Relaxed surfaces of CdIn4SSb4 (Cm)

Miller indices refer to the conventional cell with roughly a = 14.9 Å, b = 4.5 Å, c = 11.0 Å, beta = 119.5°. A slab's termination, or an adsorbate's site, needn't be the most stable one. Unless it was free, the lattice is the bulk crystal's, which may come from another functional.

A (510) slab (5 Cd, 20 In, 5 S and 20 Sb atoms), relaxed in r2SCAN+rVV10 with the first 10 atoms held:
50
Lattice="11.0358 0 0 -3.7284 13.116 0 0 0 23.682" pbc="T T F"
In 3.741 2.905 11.697
Sb 2.871 0.235 11.78
Sb -0.711 5.443 11.848
In 0.211 8.088 11.809
Sb 6.525 2.785 11.908
In 7.495 5.421 11.885
S 2.783 8.052 11.873
Sb 6.36 10.644 11.927
In 0.059 0.136 11.953
Cd 3.568 10.611 11.985
Sb 6.51 2.582 6.96
Sb -0.675 5.155 6.984
Sb 3.031 7.786 7.009
Sb 6.766 10.414 7.007
S 2.768 0.3 7.603
In 0.372 7.643 7.722
In 7.656 4.981 7.83
In 4.062 10.251 7.833
Cd 3.984 2.577 8.042
In -3.383 12.855 7.965
In 0.07 12.026 9.448
In 7.368 1.6 9.468
In 0.197 4.18 9.487
Sb -0.865 9.378 9.532
Sb 6.378 6.675 9.641
Cd 3.565 6.772 9.592
In 7.332 9.321 9.601
Sb 2.845 12 9.644
Sb 10.212 1.56 9.68
S 2.784 4.18 9.668
Sb 2.813 4.259 13.979
In 3.735 6.935 14.052
Sb -0.77 9.437 14.094
S 2.752 11.993 14.09
Cd 7.321 1.392 14.224
Sb 10.113 1.527 14.201
Sb 6.533 6.754 14.165
In 7.435 9.416 14.212
In 0.15 12.108 14.163
In 0.011 4.185 14.31
In 4.097 2.509 15.723
In 3.963 10.455 15.71
Cd 7.666 4.909 15.913
In 0.248 7.606 15.943
In -3.227 12.986 15.894
S 6.48 2.672 16.293
Sb 2.952 7.998 16.564
Sb 3.201 0.059 16.703
Sb 6.588 10.597 16.682
Sb -0.757 5.172 16.833

A (010) slab (5 Cd, 20 In, 5 S and 20 Sb atoms), relaxed in r2SCAN+rVV10:
50
Lattice="11.0358 0 0 3.579 12.9614 0 0 0 23.5024" pbc="T T F"
Sb 2.655 0.024 6.812
Sb 10.136 2.65 6.831
Sb 10.266 10.546 6.839
Sb 2.875 7.994 6.85
S 6.321 5.114 7.411
In 7.556 10.684 7.635
In 7.549 2.927 7.732
In 11.216 8.055 7.692
Cd 11.069 0.172 7.798
In 3.882 5.565 7.801
In 3.496 0.982 9.311
In 10.91 3.722 9.34
In 3.534 9.152 9.378
In 11.012 11.545 9.376
Sb 6.315 1.196 9.503
Sb 2.718 3.706 9.482
Sb 9.931 6.341 9.463
Sb 6.329 8.968 9.472
Cd 7.136 6.303 9.572
S 13.589 11.539 9.565
Sb 10.015 2.504 11.751
In 7.219 2.626 11.751
S 6.264 5.044 11.751
In 3.668 5.096 11.751
In 10.947 7.602 11.751
Sb 2.733 7.788 11.751
In 7.28 10.314 11.751
Sb 10.118 10.301 11.751
Cd 14.372 12.761 11.751
Sb 6.142 12.862 11.751
Cd 7.136 6.303 13.93
S 13.589 11.539 13.937
Sb 6.315 1.196 13.999
Sb 2.718 3.706 14.021
Sb 9.931 6.341 14.039
Sb 6.329 8.968 14.031
In 3.534 9.152 14.124
In 11.012 11.545 14.127
In 3.496 0.982 14.191
In 10.91 3.722 14.163
Cd 11.069 0.172 15.704
In 3.882 5.565 15.702
In 7.549 2.927 15.77
In 11.216 8.055 15.811
In 7.556 10.684 15.868
S 6.321 5.114 16.091
Sb 2.655 0.024 16.69
Sb 10.136 2.65 16.671
Sb 2.875 7.994 16.652
Sb 10.266 10.546 16.663

A (30-2) slab (5 Cd, 20 In, 5 S and 20 Sb atoms), relaxed in r2SCAN+rVV10 with the first 10 atoms held:
50
Lattice="4.5612 0 0 0 31.6703 0 0 0 23.6404" pbc="T T F"
In 0 18.842 11.707
Cd 0 6.527 11.779
S 2.281 7.933 11.807
Sb 2.281 14.371 11.768
Sb 2.281 20.481 11.793
Sb 2.281 1.476 11.934
In 0 12.757 11.865
In 0 25.304 11.901
Sb 2.281 26.943 11.866
In 0 31.519 11.919
Sb 2.281 1.878 6.92
Sb 2.281 14.543 6.901
Sb 2.281 8.102 7.052
Sb 2.281 20.513 7.057
S 2.281 27.044 7.365
In 0 0.492 7.726
In 0 6.665 7.771
In 0 13.192 7.787
Cd 0 25.938 7.866
In 0 19.238 7.992
Cd 2.281 15.843 9.383
In 2.281 3.038 9.525
In 2.281 22.103 9.452
Sb 0 23.747 9.535
In 2.281 28.384 9.471
Sb 0 30.015 9.526
In 2.281 9.388 9.581
Sb 0 11.035 9.628
S 0 17.348 9.627
Sb 0 4.679 9.679
Sb 0 4.762 14.037
In 2.281 9.31 14.027
Sb 0 10.942 13.991
S 0 29.988 13.968
Sb 0 17.378 14.109
In 2.281 15.729 14.243
In 2.281 22.094 14.17
Cd 2.281 28.495 14.198
In 2.281 3.127 14.258
Sb 0 23.738 14.253
In 0 0.201 15.617
Cd 0 19.608 15.73
In 0 6.745 15.946
In 0 12.977 15.912
In 0 25.995 15.972
S 2.281 20.702 16.24
Sb 2.281 1.46 16.595
Sb 2.281 8.196 16.639
Sb 2.281 14.348 16.746
Sb 2.281 27.387 16.776

A (20-1) slab (2 Cd, 8 In, 2 S and 8 Sb atoms), relaxed in r2SCAN+rVV10 with the first 8 atoms held:
20
Lattice="4.5612 0 0 2.2806 9.7672 0 0 0 27.8538" pbc="T T F"
In 4.561 4.957 11.581
Sb 2.281 6.536 11.972
Cd 2.281 1.719 12.989
S 4.561 3.081 13.341
In 2.281 7.76 14.512
Sb 4.561 9.353 14.792
In 4.561 3.951 15.766
Sb 2.281 5.524 16.229
Sb 2.281 8.056 7.128
In 4.561 6.53 7.602
In 2.281 2.39 8.76
Sb 4.561 4.008 8.842
In 2.281 8.51 9.952
Sb 2.281 0.304 10.545
In 2.281 0.272 17.568
Sb 4.561 1.936 17.697
In 2.281 6.654 18.906
Sb 4.561 8.157 19.608
Cd 4.561 3.802 19.761
S 2.281 4.676 20.479
